Relaxed crystal structures

Li2HgSnTe4 (I-42m), relaxed in r2SCAN+rVV10:
{"group": "I-42m", "cell": {"a": 6.363, "c": 12.746}, "sites": [["Li", "4d", 0, 0.5, 0.25], ["Hg", "2a", 0, 0, 0], ["Sn", "2b", 0, 0, 0.5], ["Te", "8i", 0.2443, 0.2443, 0.3683]]}

Ag2HgSnTe4 (I-42m), relaxed in r2SCAN+rVV10:
{"group": "I-42m", "cell": {"a": 6.433, "c": 12.883}, "sites": [["Ag", "4d", 0, 0.5, 0.25], ["Hg", "2a", 0, 0, 0], ["Sn", "2b", 0, 0, 0.5], ["Te", "8i", 0.2457, 0.2457, 0.3706]]}

Tl2HgSnTe4 (I-42m), relaxed in r2SCAN+rVV10:
{"group": "I-42m", "cell": {"a": 8.491, "c": 7.223}, "sites": [["Tl", "4c", 0, 0.5, 0], ["Hg", "2a", 0, 0, 0], ["Sn", "2b", 0, 0, 0.5], ["Te", "8i", 0.1819, 0.1819, 0.2606]]}

Tl2HgSnTe4 (I-42m), relaxed in r2SCANh:
{"group": "I-42m", "cell": {"a": 8.614, "c": 7.304}, "sites": [["Tl", "4c", 0, 0.5, 0], ["Hg", "2a", 0, 0, 0], ["Sn", "2b", 0, 0, 0.5], ["Te", "8i", 0.1774, 0.1774, 0.2622]]}
